Relaxed surfaces of CaV4O9 (P4/n)

Miller indices refer to the conventional cell with roughly a = 8.3 Å, c = 5.0 Å. A slab's termination, or an adsorbate's site, needn't be the most stable one. Unless it was free, the lattice is the bulk crystal's, which may come from another functional.

A (101) slab with OH added as an adsorbate (8 Ca, 1 H, 73 O and 32 V atoms, net moment 1 μB), relaxed in r2SCAN+U with the first 25 atoms held:
114
Lattice="8.3021 0 0 0 19.3952 0 0 0 27.4096" pbc="T T F"
O 5.578 17.438 6.265
Ca 6.181 15.285 6.755
O 0.015 16.084 7.006
O 6.508 0.85 7.163
V 5.554 18.508 7.518
O 4.126 14.98 7.654
O 4.139 0.297 7.753
O 1.249 18.661 7.799
V 8.043 0.434 8.085
V 5.2 2.147 8.071
O 3.728 2.823 8.335
V 0.381 16.987 8.316
O 6.838 13.782 8.356
O 6.493 3.538 8.612
O 7.188 18.208 8.582
V 2.931 18.602 8.825
O 4.541 17.497 8.886
V 3.823 15.667 9.111
O 2.099 16.679 9.227
O 0.004 1.449 9.309
O 7.941 6.285 9.84
O 7.941 15.982 9.84
Ca 2.076 2.533 9.939
V 6.983 4.582 9.907
V 6.983 14.28 9.907
O 2.666 0.204 10.07
O 2.84 4.906 10.347
O 5.337 15.271 10.28
O 5.638 0.686 10.424
O 5.476 5.609 10.372
O 2.979 14.53 10.374
O 5.616 10.14 10.49
V 1.164 5.794 10.72
V 1.32 15.464 10.698
Ca 6.219 17.582 10.722
O 0.365 4.066 10.768
Ca 6.396 7.764 10.805
O 0.319 13.811 10.775
O 0.062 9.028 11.158
V 4.297 4.572 11.271
O 6.233 13.096 11.336
O 6.235 3.498 11.438
O 8.27 18.682 11.353
O 3.815 2.725 11.585
V 4.425 14.059 11.56
V 5.491 1.672 11.714
V 5.518 11.223 11.687
O 3.874 12.223 11.819
O 4.371 7.819 11.949
O 4.156 17.692 11.955
O 1.198 1.936 12.129
O 1.47 6.388 12.192
O 1.443 16.084 12.183
O 1.269 11.594 12.295
V 8.067 12.812 12.311
V 7.987 3.161 12.373
V 0.397 9.89 12.495
V 0.282 0.254 12.608
O 7.128 1.502 12.73
O 4.05 5.171 12.732
O 7.169 11.126 12.685
O 6.808 16.41 12.719
O 7.119 6.712 12.771
O 4.07 14.751 12.978
O 4.446 0.831 13.1
V 2.85 1.874 13.136
O 4.605 10.331 13.182
V 2.932 11.286 13.181
O 2.239 9.475 13.273
V 4.046 8.446 13.402
V 3.844 18.413 13.366
O 2.069 0.014 13.617
O 0.065 13.747 13.601
O 0.027 4.053 13.695
O 8.127 9.063 14.098
O 7.972 18.633 14.135
Ca 2.041 5.382 14.182
Ca 2.009 14.99 14.155
V 6.944 17 14.213
O 2.783 3.009 14.288
V 7.072 7.142 14.334
O 5.672 8.207 14.49
O 2.972 7.443 14.561
O 2.907 17.183 14.632
O 5.274 17.9 14.562
O 5.651 12.829 14.716
Ca 6.302 10.437 14.808
O 2.817 11.964 14.751
V 1.505 8.552 14.913
H 6.885 4.919 14.96
V 1.279 18.177 15.019
O 0.463 6.972 15.111
O 0.315 16.463 15.112
O 6.421 5.733 15.212
O 6.172 15.762 15.675
O 8.052 11.477 15.791
V 4.412 16.732 15.788
O 3.729 14.905 15.894
V 5.393 13.827 15.955
O 1.926 9.632 16.172
O 1.088 14.201 16.281
O 4.557 10.283 16.401
V 3.176 11.124 16.452
V 7.895 15.426 16.599
O 1.401 18.662 16.58
V 0.245 12.579 16.852
O 4.213 12.803 17.08
O 7.025 13.764 17.058
O 4.107 17.404 17.25
V 2.754 13.952 17.315
O 1.872 12.177 17.627
O 8.259 16.301 17.932
Ca 2.057 17.17 18.176
O 2.718 15.011 18.573

A (101) slab with OH added as an adsorbate (8 Ca, 1 H, 73 O and 32 V atoms, net moment 1 μB), relaxed in r2SCAN+U with the first 25 atoms held:
114
Lattice="8.3021 0 0 0 19.3952 0 0 0 27.4096" pbc="T T F"
O 5.578 17.438 6.265
Ca 6.181 15.285 6.755
O 0.015 16.084 7.006
O 6.508 0.85 7.163
V 5.554 18.508 7.518
O 4.126 14.98 7.654
O 4.139 0.297 7.753
O 1.249 18.661 7.799
V 8.043 0.434 8.085
V 5.2 2.147 8.071
O 3.728 2.823 8.335
V 0.381 16.987 8.316
O 6.838 13.782 8.356
O 6.493 3.538 8.612
O 7.188 18.208 8.582
V 2.931 18.602 8.825
O 4.541 17.497 8.886
V 3.823 15.667 9.111
O 2.099 16.679 9.227
O 0.004 1.449 9.309
O 7.941 6.285 9.84
O 7.941 15.982 9.84
Ca 2.076 2.533 9.939
V 6.983 4.582 9.907
V 6.983 14.28 9.907
O 2.665 0.204 10.07
O 2.843 4.908 10.347
O 5.336 15.271 10.28
O 5.629 0.687 10.413
O 5.477 5.608 10.382
O 2.978 14.528 10.373
O 5.606 10.136 10.486
V 1.163 5.788 10.721
V 1.319 15.463 10.699
Ca 6.217 17.578 10.721
O 0.364 4.06 10.76
Ca 6.392 7.771 10.796
O 0.317 13.81 10.776
O 0.062 9.03 11.15
V 4.295 4.572 11.279
O 6.23 13.093 11.334
O 8.276 18.668 11.342
O 6.231 3.488 11.433
O 3.809 2.723 11.588
V 4.424 14.057 11.558
V 5.483 1.665 11.71
V 5.512 11.219 11.685
O 3.869 12.221 11.818
O 4.362 7.816 11.946
O 4.154 17.687 11.952
O 1.198 1.922 12.121
O 1.454 6.361 12.204
O 1.442 16.079 12.186
O 1.266 11.596 12.296
V 8.062 12.809 12.31
V 7.981 3.138 12.356
V 0.394 9.888 12.491
V 0.283 0.238 12.599
O 7.125 1.48 12.711
O 4.04 5.169 12.739
O 7.165 11.122 12.68
O 6.803 16.399 12.715
O 7.125 6.74 12.759
O 4.069 14.748 12.977
O 4.44 0.826 13.097
V 2.844 1.867 13.136
O 4.6 10.326 13.181
V 2.928 11.284 13.182
O 2.234 9.472 13.272
V 4.033 8.438 13.4
V 3.841 18.405 13.364
O 2.067 0.005 13.614
O 0.053 13.744 13.601
O 8.289 4.031 13.684
O 8.12 9.061 14.092
O 7.97 18.62 14.125
Ca 2.014 5.374 14.201
Ca 2.006 14.976 14.154
V 6.94 16.99 14.209
O 2.76 3.003 14.287
V 7.054 7.132 14.329
O 5.657 8.197 14.492
O 2.952 7.432 14.552
O 2.904 17.173 14.627
O 5.272 17.893 14.558
O 5.646 12.823 14.715
H 6.822 4.874 14.787
Ca 6.298 10.429 14.804
O 2.811 11.963 14.751
V 1.489 8.548 14.911
V 1.276 18.166 15.013
O 6.405 5.682 15.13
O 0.442 6.972 15.126
O 0.311 16.453 15.109
O 6.167 15.753 15.671
O 8.05 11.473 15.785
V 4.408 16.725 15.784
O 3.724 14.897 15.894
V 5.387 13.82 15.954
O 1.92 9.627 16.166
O 1.083 14.192 16.28
O 4.549 10.275 16.398
V 3.17 11.118 16.449
V 7.891 15.418 16.596
O 1.396 18.653 16.573
V 0.238 12.571 16.851
O 4.207 12.794 17.081
O 7.021 13.756 17.058
O 4.103 17.397 17.246
V 2.75 13.944 17.315
O 1.866 12.168 17.625
O 8.254 16.295 17.928
Ca 2.052 17.164 18.171
O 2.713 15.003 18.572

A (101) slab with O added as an adsorbate (8 Ca, 73 O and 32 V atoms, net moment 2 μB), relaxed in r2SCAN+U with the first 25 atoms held:
113
Lattice="8.3021 0 0 0 19.3952 0 0 0 27.4096" pbc="T T F"
O 5.578 17.438 6.265
Ca 6.181 15.285 6.755
O 0.015 16.084 7.006
O 6.508 0.85 7.163
V 5.554 18.508 7.518
O 4.126 14.98 7.654
O 4.139 0.297 7.753
O 1.249 18.661 7.799
V 8.043 0.434 8.085
V 5.2 2.147 8.071
O 3.728 2.823 8.335
V 0.381 16.987 8.316
O 6.838 13.782 8.356
O 6.493 3.538 8.612
O 7.188 18.208 8.582
V 2.931 18.602 8.825
O 4.541 17.497 8.886
V 3.823 15.667 9.111
O 2.099 16.679 9.227
O 0.004 1.449 9.309
O 7.941 6.285 9.84
O 7.941 15.982 9.84
Ca 2.076 2.533 9.939
V 6.983 4.582 9.907
V 6.983 14.28 9.907
O 2.668 0.199 10.072
O 2.848 4.896 10.346
O 5.335 15.268 10.283
O 5.637 0.686 10.413
O 5.472 5.612 10.376
O 2.974 14.529 10.375
O 5.593 10.111 10.541
O 0.37 4.056 10.742
V 1.168 5.783 10.712
V 1.317 15.468 10.701
Ca 6.217 17.592 10.722
O 0.31 13.815 10.791
Ca 6.436 7.705 10.913
O 0.055 9.048 11.224
V 4.304 4.565 11.277
O 6.218 13.089 11.335
O 8.277 18.664 11.342
O 6.228 3.495 11.426
O 3.817 2.718 11.586
V 4.417 14.062 11.56
V 5.495 1.669 11.709
V 5.498 11.222 11.706
O 3.854 12.223 11.83
O 4.152 17.674 11.952
O 1.212 1.911 12.107
O 4.354 7.826 12.057
O 1.477 6.388 12.179
O 1.442 16.082 12.189
O 1.244 11.625 12.333
V 8.038 12.834 12.329
V 8.002 3.146 12.351
V 0.286 0.244 12.593
V 0.38 9.913 12.556
O 7.134 1.483 12.711
O 4.04 5.174 12.732
O 7.141 11.142 12.719
O 6.802 16.405 12.721
O 7.087 6.631 12.811
O 4.063 14.746 12.982
O 4.447 0.814 13.085
V 2.854 1.861 13.129
O 4.56 10.334 13.211
V 2.9 11.319 13.204
O 2.232 9.519 13.313
V 3.841 18.404 13.359
V 4.134 8.464 13.514
O 2.069 0.001 13.611
O 0.104 4.023 13.645
O 0.029 13.774 13.615
O 7.971 18.625 14.125
Ca 2.036 5.342 14.16
O 8.126 9.114 14.187
Ca 2.003 14.995 14.164
V 6.942 17.001 14.212
O 2.789 2.989 14.286
V 7.134 7.064 14.406
O 5.62 8.307 14.398
O 3.033 7.482 14.486
O 2.904 17.179 14.636
O 5.272 17.9 14.56
O 5.646 12.847 14.736
Ca 6.308 10.499 14.836
O 2.807 11.995 14.776
V 1.505 8.582 14.923
V 1.277 18.18 15.014
O 0.581 6.96 15.11
O 0.311 16.463 15.118
O 6.418 5.931 15.266
O 6.168 15.77 15.688
O 8.081 11.51 15.805
V 4.408 16.746 15.793
O 3.726 14.914 15.909
V 5.391 13.848 15.976
O 1.944 9.623 16.196
O 1.085 14.211 16.303
O 4.554 10.305 16.417
V 3.178 11.158 16.476
V 7.893 15.445 16.612
O 1.397 18.673 16.573
V 0.241 12.601 16.888
O 4.214 12.819 17.104
O 7.021 13.781 17.084
V 2.754 13.974 17.335
O 4.104 17.422 17.254
O 1.879 12.193 17.652
O 8.26 16.323 17.94
Ca 2.055 17.208 18.18
O 2.714 15.037 18.586

A (101) slab with O2H added as an adsorbate (8 Ca, 1 H, 74 O and 32 V atoms, net moment 1 μB), relaxed in r2SCAN+U with the first 25 atoms held:
115
Lattice="8.3021 0 0 0 19.3952 0 0 0 27.4096" pbc="T T F"
O 5.578 17.438 6.265
Ca 6.181 15.285 6.755
O 0.015 16.084 7.006
O 6.508 0.85 7.163
V 5.554 18.508 7.518
O 4.126 14.98 7.654
O 4.139 0.297 7.753
O 1.249 18.661 7.799
V 8.043 0.434 8.085
V 5.2 2.147 8.071
O 3.728 2.823 8.335
V 0.381 16.987 8.316
O 6.838 13.782 8.356
O 6.493 3.538 8.612
O 7.188 18.208 8.582
V 2.931 18.602 8.825
O 4.541 17.497 8.886
V 3.823 15.667 9.111
O 2.099 16.679 9.227
O 0.004 1.449 9.309
O 7.941 6.285 9.84
O 7.941 15.982 9.84
Ca 2.076 2.533 9.939
V 6.983 4.582 9.907
V 6.983 14.28 9.907
O 2.668 0.201 10.071
O 5.336 15.269 10.282
O 5.631 0.682 10.418
O 2.853 4.907 10.358
O 5.482 5.612 10.398
O 2.977 14.531 10.376
O 5.614 10.127 10.512
O 0.374 4.056 10.727
V 1.169 5.786 10.714
V 1.318 15.467 10.701
Ca 6.216 17.586 10.722
O 0.315 13.813 10.783
Ca 6.401 7.724 10.873
O 0.057 9.027 11.194
V 4.302 4.568 11.295
O 6.229 13.094 11.34
O 8.277 18.658 11.341
O 6.227 3.488 11.424
O 3.814 2.722 11.596
V 4.422 14.062 11.562
V 5.489 1.665 11.714
V 5.508 11.223 11.694
O 3.862 12.226 11.82
O 4.339 7.82 11.951
O 4.151 17.68 11.956
O 1.214 1.903 12.101
O 1.443 6.383 12.19
O 1.44 16.082 12.188
V 8 3.133 12.328
O 1.256 11.597 12.301
V 8.055 12.817 12.317
V 0.383 9.897 12.522
V 0.285 0.236 12.593
O 7.132 1.475 12.709
O 7.158 11.127 12.705
O 6.8 16.4 12.721
O 4.036 5.167 12.754
O 7.091 6.65 12.871
O 4.065 14.749 12.983
O 4.442 0.819 13.098
V 2.847 1.864 13.137
O 4.583 10.343 13.188
V 2.92 11.3 13.191
O 2.217 9.49 13.303
V 4.028 8.455 13.403
V 3.839 18.405 13.364
O 2.065 0.001 13.617
O 0.089 4.033 13.607
O 0.052 13.751 13.608
O 8.1 9.045 14.135
O 7.968 18.621 14.126
Ca 1.987 5.363 14.196
Ca 2.005 14.99 14.158
V 6.938 16.995 14.212
O 2.773 2.989 14.298
V 7.109 7.252 14.381
O 5.631 8.242 14.463
O 2.96 7.442 14.562
O 2.902 17.178 14.638
O 5.27 17.897 14.564
O 5.638 12.838 14.724
Ca 6.272 10.468 14.823
O 2.809 11.973 14.765
V 1.513 8.551 14.944
V 1.273 18.175 15.016
O 0.307 16.459 15.116
O 0.475 6.977 15.159
O 6.333 6.061 15.544
O 6.164 15.76 15.683
O 8.054 11.479 15.783
V 4.406 16.738 15.794
O 3.721 14.91 15.905
O 7.13 4.972 16.027
V 5.384 13.835 15.965
O 1.931 9.637 16.194
O 1.083 14.203 16.286
O 4.553 10.294 16.431
V 3.173 11.139 16.469
V 7.889 15.429 16.604
O 1.39 18.666 16.577
H 6.538 4.648 16.719
V 0.239 12.581 16.85
O 4.205 12.812 17.097
O 7.022 13.762 17.062
V 2.745 13.962 17.325
O 4.102 17.413 17.255
O 1.862 12.182 17.636
O 8.25 16.304 17.936
Ca 2.047 17.181 18.169
O 2.706 15.02 18.582

A (101) slab with O2H added as an adsorbate (8 Ca, 1 H, 74 O and 32 V atoms, net moment 1 μB), relaxed in r2SCAN+U with the first 25 atoms held:
115
Lattice="8.3021 0 0 0 19.3952 0 0 0 27.4096" pbc="T T F"
O 5.578 17.438 6.265
Ca 6.181 15.285 6.755
O 0.015 16.084 7.006
O 6.508 0.85 7.163
V 5.554 18.508 7.518
O 4.126 14.98 7.654
O 4.139 0.297 7.753
O 1.249 18.661 7.799
V 8.043 0.434 8.085
V 5.2 2.147 8.071
O 3.728 2.823 8.335
V 0.381 16.987 8.316
O 6.838 13.782 8.356
O 6.493 3.538 8.612
O 7.188 18.208 8.582
V 2.931 18.602 8.825
O 4.541 17.497 8.886
V 3.823 15.667 9.111
O 2.099 16.679 9.227
O 0.004 1.449 9.309
O 7.941 6.285 9.84
O 7.941 15.982 9.84
Ca 2.076 2.533 9.939
V 6.983 4.582 9.907
V 6.983 14.28 9.907
O 2.667 0.202 10.07
O 5.336 15.269 10.281
O 5.633 0.687 10.416
O 2.849 4.907 10.355
O 5.479 5.61 10.386
O 2.977 14.53 10.374
O 5.611 10.136 10.484
O 0.37 4.061 10.745
V 1.167 5.788 10.715
V 1.318 15.465 10.699
Ca 6.217 17.586 10.722
Ca 6.383 7.743 10.825
O 0.316 13.81 10.778
O 0.042 9.007 11.192
V 4.301 4.569 11.288
O 6.229 13.093 11.335
O 8.276 18.664 11.343
O 6.228 3.493 11.429
O 3.814 2.723 11.592
V 4.422 14.061 11.559
V 5.49 1.667 11.713
V 5.505 11.223 11.676
O 3.859 12.227 11.81
O 4.328 7.817 11.908
O 4.152 17.68 11.953
O 1.208 1.912 12.111
O 1.443 6.381 12.194
O 1.439 16.08 12.187
V 7.995 3.14 12.349
O 1.253 11.58 12.288
V 8.057 12.806 12.308
V 0.377 9.881 12.518
V 0.284 0.239 12.597
O 7.13 1.479 12.713
O 4.044 5.171 12.747
O 7.154 11.117 12.688
O 6.802 16.397 12.716
O 7.09 6.657 12.837
O 4.067 14.748 12.98
O 4.443 0.818 13.093
V 2.848 1.862 13.135
O 4.576 10.335 13.157
V 2.916 11.288 13.176
O 2.215 9.472 13.291
V 4.023 8.446 13.366
V 3.84 18.402 13.363
O 2.067 0 13.617
O 0.06 4.035 13.644
O 0.058 13.737 13.599
O 8.113 9.041 14.134
O 7.97 18.616 14.125
Ca 2.01 5.355 14.18
Ca 2.006 14.982 14.153
V 6.94 16.989 14.209
O 2.774 2.993 14.291
V 7.096 7.191 14.36
O 5.642 8.265 14.408
O 2.986 7.432 14.57
O 2.904 17.171 14.631
O 5.271 17.89 14.56
O 5.64 12.829 14.709
Ca 6.277 10.456 14.8
O 2.812 11.952 14.753
V 1.513 8.536 14.931
V 1.275 18.166 15.014
O 0.476 6.95 15.126
O 0.31 16.449 15.11
O 6.293 5.831 15.268
O 6.166 15.749 15.675
O 8.061 11.472 15.766
V 4.407 16.725 15.786
O 3.723 14.895 15.895
V 5.387 13.823 15.953
O 1.933 9.616 16.184
H 5.335 7.087 16.294
O 1.084 14.186 16.277
O 4.553 10.263 16.42
O 6.183 6.634 16.463
V 3.178 11.122 16.456
V 7.891 15.415 16.596
O 1.394 18.65 16.576
V 0.239 12.565 16.842
O 4.21 12.792 17.079
O 7.022 13.748 17.053
O 4.102 17.395 17.249
V 2.749 13.943 17.313
O 1.869 12.163 17.621
O 8.256 16.286 17.929
Ca 2.051 17.168 18.172
O 2.709 15 18.571

A (101) slab with O2H added as an adsorbate (8 Ca, 1 H, 74 O and 32 V atoms, net moment 1 μB), relaxed in r2SCAN+U with the first 25 atoms held:
115
Lattice="8.3021 0 0 0 19.3952 0 0 0 27.4096" pbc="T T F"
O 5.578 17.438 6.265
Ca 6.181 15.285 6.755
O 0.015 16.084 7.006
O 6.508 0.85 7.163
V 5.554 18.508 7.518
O 4.126 14.98 7.654
O 4.139 0.297 7.753
O 1.249 18.661 7.799
V 8.043 0.434 8.085
V 5.2 2.147 8.071
O 3.728 2.823 8.335
V 0.381 16.987 8.316
O 6.838 13.782 8.356
O 6.493 3.538 8.612
O 7.188 18.208 8.582
V 2.931 18.602 8.825
O 4.541 17.497 8.886
V 3.823 15.667 9.111
O 2.099 16.679 9.227
O 0.004 1.449 9.309
O 7.941 6.285 9.84
O 7.941 15.982 9.84
Ca 2.076 2.533 9.939
V 6.983 4.582 9.907
V 6.983 14.28 9.907
O 2.666 0.203 10.07
O 5.336 15.269 10.28
O 5.628 0.688 10.405
O 2.845 4.913 10.355
O 5.479 5.607 10.392
O 2.977 14.53 10.375
O 5.616 10.129 10.506
O 0.367 4.055 10.749
V 1.163 5.786 10.726
V 1.318 15.465 10.7
Ca 6.216 17.578 10.719
O 0.316 13.811 10.78
Ca 6.402 7.732 10.866
O 0.062 9.022 11.19
V 4.294 4.572 11.287
O 6.23 13.094 11.337
O 8.28 18.658 11.334
O 6.233 3.485 11.429
O 3.812 2.725 11.587
V 4.423 14.06 11.56
V 5.483 1.664 11.704
V 5.51 11.223 11.69
O 3.863 12.225 11.815
O 4.339 7.817 11.944
O 4.153 17.685 11.95
O 1.202 1.913 12.106
O 1.44 6.355 12.213
O 1.441 16.08 12.187
V 7.987 3.126 12.337
O 1.257 11.596 12.299
V 8.056 12.815 12.315
V 0.386 9.894 12.518
V 0.287 0.232 12.588
O 7.129 1.473 12.697
O 4.04 5.171 12.747
O 7.16 11.125 12.699
O 6.8 16.399 12.718
O 7.099 6.654 12.841
O 4.067 14.748 12.98
O 4.442 0.825 13.091
V 2.844 1.866 13.131
O 4.587 10.344 13.184
V 2.921 11.299 13.188
O 2.221 9.488 13.297
V 4.031 8.457 13.396
V 3.84 18.406 13.361
O 2.067 0.004 13.608
O 0.052 13.749 13.605
O 0.026 4.015 13.662
O 8.106 9.05 14.13
O 7.97 18.623 14.117
Ca 2.023 5.377 14.222
Ca 2.005 14.985 14.158
V 6.938 16.995 14.209
O 2.757 2.998 14.283
V 7.101 7.238 14.364
O 5.637 8.242 14.46
O 2.968 7.446 14.561
O 2.903 17.178 14.628
O 5.27 17.899 14.558
O 5.639 12.838 14.726
Ca 6.277 10.465 14.821
O 2.807 11.977 14.758
V 1.512 8.549 14.938
V 1.275 18.172 15.011
H 7.364 4.428 15.087
O 0.478 6.969 15.138
O 0.308 16.46 15.11
O 6.362 5.987 15.466
O 6.164 15.764 15.679
O 8.056 11.489 15.782
V 4.405 16.739 15.789
O 7.099 4.866 15.922
O 3.72 14.911 15.901
V 5.383 13.838 15.965
O 1.928 9.638 16.186
O 1.079 14.202 16.285
O 4.551 10.3 16.42
V 3.169 11.14 16.465
V 7.889 15.432 16.602
O 1.393 18.663 16.57
V 0.233 12.584 16.857
O 4.204 12.814 17.094
O 7.018 13.769 17.066
O 4.098 17.414 17.249
V 2.744 13.964 17.323
O 1.863 12.186 17.633
O 8.256 16.309 17.931
Ca 2.049 17.194 18.182
O 2.705 15.027 18.576

A (101) slab (8 Ca, 72 O and 32 V atoms), relaxed in r2SCAN+U with the first 25 atoms held:
112
Lattice="8.3021 0 0 0 19.3952 0 0 0 27.4096" pbc="T T F"
O 5.578 17.438 6.265
Ca 6.181 15.285 6.755
O 0.015 16.084 7.006
O 6.508 0.85 7.163
V 5.554 18.508 7.518
O 4.126 14.98 7.654
O 4.139 0.297 7.753
O 1.249 18.661 7.799
V 8.043 0.434 8.085
V 5.2 2.147 8.071
O 3.728 2.823 8.335
V 0.381 16.987 8.316
O 6.838 13.782 8.356
O 6.493 3.538 8.612
O 7.188 18.208 8.582
V 2.931 18.602 8.825
O 4.541 17.497 8.886
V 3.823 15.667 9.111
O 2.099 16.679 9.227
O 0.004 1.449 9.309
O 7.941 6.285 9.84
O 7.941 15.982 9.84
Ca 2.076 2.533 9.939
V 6.983 4.582 9.907
V 6.983 14.28 9.907
O 2.665 0.201 10.071
O 5.335 15.267 10.282
O 5.626 0.685 10.416
O 2.838 4.902 10.361
O 5.467 5.603 10.365
O 2.978 14.527 10.375
O 5.618 10.135 10.492
V 1.16 5.79 10.727
V 1.32 15.466 10.697
Ca 6.216 17.587 10.722
O 0.363 4.062 10.762
Ca 6.382 7.75 10.779
O 0.319 13.812 10.775
O 0.088 9.067 11.116
V 4.297 4.57 11.287
O 6.236 13.091 11.338
O 8.274 18.668 11.344
O 6.22 3.491 11.428
O 3.806 2.722 11.593
V 4.426 14.054 11.559
V 5.481 1.667 11.712
V 5.525 11.215 11.691
O 3.883 12.213 11.827
O 4.358 7.823 11.952
O 4.151 17.685 11.955
O 1.198 1.92 12.121
O 1.478 6.399 12.193
O 1.442 16.083 12.184
O 1.288 11.608 12.284
V 8.068 12.814 12.309
V 7.978 3.145 12.36
V 0.424 9.911 12.457
V 0.278 0.242 12.599
O 7.12 1.479 12.713
O 4.05 5.168 12.75
O 7.111 6.678 12.684
O 7.186 11.119 12.684
O 6.801 16.398 12.715
O 4.068 14.744 12.978
O 4.436 0.824 13.099
V 2.84 1.87 13.139
O 4.615 10.316 13.188
V 2.942 11.274 13.19
O 2.237 9.47 13.289
V 4.036 8.423 13.417
V 3.837 18.406 13.365
O 2.062 0.003 13.618
O 0.055 13.744 13.603
O 0.009 4.033 13.672
V 7.168 7.405 14.149
O 8.134 9.058 14.067
Ca 2.006 14.985 14.15
O 7.965 18.618 14.126
Ca 1.949 5.363 14.193
V 6.937 16.989 14.208
O 2.76 3.002 14.294
O 2.954 7.402 14.569
O 5.598 8.156 14.563
O 2.901 17.173 14.631
O 5.269 17.89 14.561
O 5.636 12.813 14.717
Ca 6.263 10.441 14.824
O 2.815 11.941 14.762
V 1.517 8.512 14.944
V 1.271 18.168 15.013
O 0.307 16.451 15.109
O 0.436 6.964 15.158
O 6.162 15.745 15.671
O 8.051 11.45 15.773
V 4.405 16.723 15.785
O 3.719 14.894 15.893
V 5.382 13.815 15.955
O 1.93 9.609 16.201
O 1.081 14.184 16.269
O 4.556 10.278 16.432
V 3.166 11.106 16.466
V 7.888 15.41 16.59
O 1.389 18.654 16.574
V 0.238 12.56 16.832
O 7.022 13.742 17.046
O 4.203 12.796 17.088
O 4.1 17.393 17.248
V 2.742 13.942 17.311
O 1.856 12.163 17.623
O 8.249 16.282 17.924
Ca 2.045 17.161 18.164
O 2.701 15 18.568
